Relaxed surfaces of Ag3Ni2O6 (P63/mcm)

Miller indices refer to the conventional cell with roughly a = 4.9 Å, c = 12.1 Å. A slab's termination, or an adsorbate's site, needn't be the most stable one. Unless it was free, the lattice is the bulk crystal's, which may come from another functional.

A (11-21) slab (30 Ag, 20 Ni and 60 O atoms, net moment 9.5 μB), relaxed in r2SCAN:
110
Lattice="8.5389 0 0 4.2695 12.3997 0 0 0 26.4789" pbc="T T F"
O 6.854 0.084 7.723
O 1.712 0.229 7.776
O 4.281 0.19 7.95
O 7.519 6.388 8.046
Ag 7.103 2.035 8.158
Ag 1.471 2.202 8.154
Ag 4.288 2.207 8.226
O 2.836 6.281 8.248
O 6.177 6.303 8.219
Ag 8.352 8.306 8.526
O 8.516 10.348 8.509
Ni 7.119 11.545 8.51
Ni 9.944 11.476 8.488
O 9.929 4.207 8.597
Ag 11.221 8.243 8.613
Ag 5.576 8.363 8.565
O 7.145 3.988 8.745
O 4.31 4.188 8.657
O 11.181 10.217 9.054
O 5.841 10.327 9.06
Ni 2.857 4.988 9.539
Ni 5.743 4.88 9.608
Ni 8.526 4.878 9.571
O 10.068 12.039 10.203
O 7 12.071 10.238
O 4.251 11.99 10.32
O 4.318 5.827 10.36
O 9.938 5.73 10.55
Ag 8.546 1.6 10.62
Ag 2.83 1.709 10.623
Ag 5.707 1.662 10.64
O 7.133 5.676 10.612
Ni 5.669 10.906 10.836
Ni 11.383 10.882 10.825
O 2.755 3.741 10.919
Ag 4.253 7.788 10.943
O 5.755 3.689 11.017
Ag 7.072 7.764 11.033
Ag 9.92 7.786 11.016
O 8.559 3.619 11.143
O 4.26 9.802 11.296
O 6.966 9.752 11.505
O 10.084 9.754 11.519
Ni 9.979 4.47 12.039
Ni 7.12 4.447 12.065
O 11.263 11.571 12.539
O 5.807 11.57 12.558
O 8.539 11.545 12.767
O 8.547 5.29 12.904
Ag 1.465 1.167 13.023
Ag 7.092 1.167 13.012
Ag 4.273 1.183 13.075
O 2.705 5.284 13.102
O 5.827 5.286 13.08
Ni 7.117 10.438 13.237
Ni 9.96 10.442 13.242
O 1.565 3.196 13.376
O 6.981 3.193 13.398
Ag 8.535 7.296 13.404
Ag 2.804 7.312 13.456
Ag 5.716 7.312 13.467
O 4.261 3.19 13.575
O 8.539 9.334 13.712
O 5.815 9.308 13.94
O 11.271 9.309 13.921
Ni 2.83 4.01 14.44
Ni 5.688 4.032 14.413
O 6.994 11.126 14.96
O 10.112 11.127 14.974
O 4.279 11.077 15.183
O 4.249 4.861 15.336
Ag 5.736 0.716 15.445
Ag 2.889 0.693 15.463
Ag 8.555 0.692 15.536
O 7.053 4.79 15.462
O 10.054 4.739 15.56
Ni 11.409 9.974 15.643
Ni 5.695 9.998 15.654
Ag 7.101 6.817 15.839
O 2.871 2.75 15.929
O 5.675 2.804 15.867
Ag 9.979 6.771 15.855
Ag 4.263 6.88 15.859
O 8.49 2.653 16.119
O 10.078 8.808 16.241
O 4.287 8.889 16.159
O 7.009 8.84 16.276
Ni 1.412 3.492 16.94
Ni 4.282 3.601 16.907
Ni 7.066 3.599 16.871
O 11.237 10.552 17.419
O 5.897 10.662 17.425
O 5.663 4.492 17.734
O 8.498 4.291 17.822
Ag 7.233 0.117 17.914
Ag 1.587 0.237 17.866
O 2.879 4.272 17.882
Ag 4.456 0.174 17.953
Ni 9.959 9.335 17.969
Ni 7.134 9.403 17.991
O 8.561 10.531 17.97
O 1.433 2.198 18.231
O 6.631 2.176 18.26
Ag 2.799 6.277 18.325
Ag 8.52 6.272 18.252
Ag 5.706 6.444 18.321
O 5.29 2.091 18.433
O 8.527 8.29 18.528
O 11.097 8.251 18.703
O 5.955 8.395 18.756

A (11-21) slab (30 Ag, 20 Ni and 60 O atoms, net moment 13.6 μB), relaxed in r2SCAN with the first 42 atoms held:
110
Lattice="8.5389 0 0 4.2695 12.3997 0 0 0 26.8037" pbc="T T F"
Ni 2.846 4.975 11.509
Ni 5.693 4.975 11.509
O 6.978 12.084 12.032
O 10.1 12.084 12.032
O 4.269 12.037 12.265
O 4.269 5.818 12.356
Ag 2.821 1.674 12.501
Ag 5.718 1.674 12.501
Ag 8.539 1.665 12.544
O 6.978 5.771 12.59
O 10.1 5.771 12.59
Ni 5.693 10.93 12.717
Ni 11.385 10.93 12.717
O 2.709 3.689 12.844
O 5.83 3.689 12.844
Ag 4.269 7.795 12.89
Ag 7.09 7.786 12.932
Ag 9.987 7.786 12.932
O 8.539 3.641 13.077
O 4.269 9.823 13.169
O 6.978 9.775 13.402
O 10.1 9.775 13.402
Ni 7.116 4.485 13.925
Ni 9.962 4.485 13.925
O 5.83 11.594 14.447
O 11.248 11.594 14.447
O 8.539 11.547 14.681
O 8.539 5.328 14.772
Ag 1.448 1.184 14.917
Ag 7.09 1.184 14.917
Ag 4.269 1.175 14.96
O 2.709 5.281 15.006
O 5.83 5.281 15.006
Ni 7.116 10.44 15.133
Ni 9.962 10.44 15.133
O 1.561 3.199 15.26
O 6.978 3.199 15.26
Ag 2.821 7.296 15.348
Ag 5.718 7.296 15.348
Ag 8.539 7.305 15.305
O 4.269 3.151 15.493
O 8.539 9.333 15.584
O 2.568 0.753 7.283
O 5.971 0.753 7.283
O 8.539 0.714 7.425
Ag 2.787 2.716 7.706
Ag 5.752 2.716 7.706
Ag 8.539 2.732 7.731
O 7.129 6.832 7.826
O 9.949 6.832 7.826
O 4.269 10.856 7.911
O 2.681 4.705 8.03
O 5.858 4.705 8.03
Ni 5.676 12.039 7.971
Ni 11.402 12.039 7.971
Ag 7.058 8.81 8.132
Ag 10.02 8.81 8.132
O 8.539 4.701 8.181
Ag 4.269 8.743 8.234
O 6.935 10.796 8.525
O 10.143 10.796 8.525
Ni 7.118 5.5 9.092
Ni 9.96 5.5 9.092
O 1.512 0.155 9.698
O 7.027 0.155 9.698
O 4.269 0.122 9.812
O 8.539 6.283 10.011
Ag 4.269 2.148 10.121
Ag 1.436 2.182 10.121
Ag 7.103 2.182 10.121
O 2.74 6.268 10.161
O 5.799 6.268 10.161
Ni 7.12 11.411 10.304
Ni 9.958 11.411 10.304
O 1.555 4.205 10.422
O 6.984 4.205 10.422
Ag 8.539 8.288 10.458
O 4.269 4.135 10.64
Ag 5.733 8.27 10.555
Ag 11.345 8.27 10.555
O 8.539 10.321 10.757
O 5.823 10.263 10.984
O 11.254 10.263 10.984
O 5.789 9.307 15.743
O 11.289 9.307 15.743
Ni 2.873 4.012 16.314
Ni 5.666 4.012 16.314
O 6.96 11.089 16.887
O 10.118 11.089 16.887
O 4.269 4.791 17.235
O 4.269 11.01 17.263
Ag 2.765 0.679 17.36
Ag 5.774 0.679 17.36
O 1.744 4.946 17.426
O 6.795 4.946 17.426
Ni 5.682 9.872 17.451
Ni 11.396 9.872 17.451
O 2.559 2.709 17.694
O 5.979 2.709 17.694
Ag 4.269 6.771 17.733
Ag 8.539 0.559 17.778
Ag 7.093 6.912 17.882
Ag 9.985 6.912 17.882
O 4.269 8.804 18.032
O 6.868 8.878 18.234
O 10.209 8.878 18.234
Ni 7.353 3.595 18.411
Ni 9.725 3.595 18.411
O 8.539 2.286 18.87
O 8.539 4.66 19.184

A (11-22) slab (30 Ag, 20 Ni and 60 O atoms, net moment 6.3 μB), relaxed in r2SCAN:
110
Lattice="8.5389 0 0 0 13.1142 0 0 0 25.8208" pbc="T T F"
Ag 0.004 1.883 7.755
Ag 2.858 1.996 7.777
Ag 5.687 1.995 7.775
O 0.004 10.245 7.812
O 2.875 10.218 7.878
O 5.671 10.218 7.877
Ag 1.434 8.783 7.989
Ag 7.113 8.783 7.989
Ag 4.273 8.783 8.145
O 0.004 7.461 8.246
O 0.002 3.914 8.338
O 2.844 4.044 8.299
O 5.702 4.042 8.301
O 2.841 7.462 8.494
O 5.705 7.462 8.494
O 1.419 12.202 9.052
O 4.272 12.224 9.132
O 7.126 12.202 9.052
Ni 1.406 4.453 9.417
Ni 4.273 4.513 9.375
Ni 7.139 4.452 9.419
Ni 0.003 11.083 9.5
Ni 2.847 11.097 9.572
Ni 5.698 11.097 9.571
Ag 1.454 0.977 9.955
Ag 4.273 0.981 9.996
Ag 7.092 0.978 9.955
O 1.414 9.976 10.046
O 7.13 9.977 10.046
O 4.273 10.024 10.084
O 0.002 5.338 10.204
O 2.841 5.12 10.475
O 5.704 5.12 10.476
O 1.569 2.942 10.573
O 6.976 2.944 10.573
O 4.273 2.959 10.701
Ag 2.824 7.294 10.917
Ag 5.719 7.295 10.916
Ag 0.002 7.363 10.853
O 0.003 11.533 11.413
O 2.711 11.58 11.362
O 5.833 11.581 11.362
Ni 2.852 3.653 11.729
Ni 5.693 3.654 11.729
Ni 1.415 10.317 11.832
Ni 7.128 10.317 11.831
O 2.676 9.03 12.145
O 5.867 9.03 12.144
O 0.002 9.124 12.071
Ag 0.003 0.29 12.392
Ag 2.823 0.263 12.387
Ag 5.722 0.264 12.386
O 4.273 4.399 12.66
O 1.539 4.348 12.811
O 7.007 4.348 12.811
O 2.737 2.259 12.944
O 5.809 2.26 12.943
O 0.003 2.208 13.095
Ag 1.452 6.343 13.371
Ag 4.272 6.317 13.364
Ag 7.093 6.344 13.371
O 1.597 10.691 13.611
O 6.946 10.692 13.61
O 4.272 10.599 13.684
Ni 2.859 9.405 13.923
Ni 5.684 9.405 13.923
Ni 1.424 2.954 14.026
Ni 7.121 2.954 14.026
O 4.272 8.188 14.342
O 1.563 8.142 14.393
O 6.981 8.142 14.393
Ag 1.45 12.426 14.84
Ag 7.093 12.427 14.839
Ag 4.272 12.356 14.911
O 0.003 3.648 15.054
O 2.706 3.664 15.183
O 5.839 3.665 15.183
O 1.435 1.487 15.278
O 7.109 1.487 15.278
O 4.272 1.272 15.545
O 0.003 9.698 15.671
O 2.861 9.746 15.708
O 5.683 9.746 15.708
Ag 0.003 5.626 15.761
Ag 2.821 5.63 15.801
Ag 5.724 5.63 15.801
Ni 1.429 8.625 16.184
Ni 7.116 8.625 16.183
Ni 2.87 2.154 16.336
Ni 5.675 2.154 16.336
Ni 4.272 8.64 16.255
Ni 0.003 2.094 16.379
O 0.003 7.499 16.623
O 2.857 7.52 16.702
O 5.688 7.521 16.702
O 1.436 12.26 17.261
O 7.111 12.26 17.26
O 4.272 2.691 17.417
O 1.431 2.562 17.455
O 7.114 2.562 17.455
O 4.273 12.261 17.503
Ag 0.004 10.939 17.61
Ag 2.844 10.939 17.765
Ag 5.703 10.939 17.765
O 1.402 9.504 17.878
O 4.273 9.478 17.942
O 7.144 9.504 17.878
Ag 1.418 4.609 17.981
Ag 7.128 4.608 17.981
Ag 4.273 4.722 18

A (10-12) slab (18 Ag, 12 Ni and 36 O atoms, net moment 10.2 μB), relaxed in r2SCAN:
66
Lattice="4.9299 0 0 0 14.8523 0 0 0 23.7568" pbc="T T F"
O 0.17 3.222 7.1
O 2.295 10.648 7.1
O 0.947 0.568 7.52
O 1.518 7.994 7.52
Ni 4.49 1.747 7.756
Ni 2.905 9.173 7.756
O 3.428 0.226 7.917
O 3.966 7.652 7.917
Ag 0.436 4.919 8.194
Ag 2.028 12.346 8.194
O 2.851 2.485 8.251
O 4.544 9.911 8.251
Ni 2.106 0.932 8.929
Ni 0.359 8.359 8.929
Ag 2.573 6.794 9.075
Ag 4.822 14.22 9.075
Ag 3.082 4.075 9.523
Ag 4.313 11.501 9.523
O 0.576 1.774 9.56
O 0.625 6.533 9.573
O 1.889 9.2 9.56
O 1.84 13.96 9.573
O 3.04 0.903 10.595
O 4.355 8.329 10.595
Ag 0.666 3.435 10.736
Ag 1.799 10.861 10.736
O 3.371 5.729 10.822
O 4.024 13.155 10.822
Ni 0.021 6.671 11.304
Ni 2.444 14.097 11.304
Ag 3.11 2.548 11.878
O 0.849 5.124 11.883
O 1.616 7.398 11.873
Ag 4.284 9.974 11.878
O 1.616 12.55 11.883
O 0.849 14.824 11.873
Ni 2.444 5.851 12.452
Ni 0.021 13.278 12.452
O 4.024 6.794 12.935
O 3.371 14.22 12.935
Ag 0.666 1.661 13.02
Ag 1.799 9.087 13.02
O 3.04 4.194 13.162
O 4.355 11.62 13.162
Ag 3.082 1.022 14.234
O 0.576 3.323 14.197
O 1.84 5.989 14.184
Ag 4.313 8.448 14.234
O 1.889 10.749 14.197
O 0.625 13.415 14.184
Ag 4.822 5.728 14.682
Ag 2.573 13.154 14.682
Ni 2.106 4.164 14.828
Ni 0.359 11.59 14.828
O 2.851 2.611 15.506
O 4.544 10.037 15.506
Ag 0.436 0.177 15.563
Ag 2.028 7.603 15.563
O 3.428 4.87 15.839
O 3.966 12.297 15.839
Ni 4.49 3.349 16.001
Ni 2.905 10.775 16.001
O 0.947 4.528 16.237
O 1.518 11.954 16.237
O 0.17 1.874 16.656
O 2.295 9.301 16.656
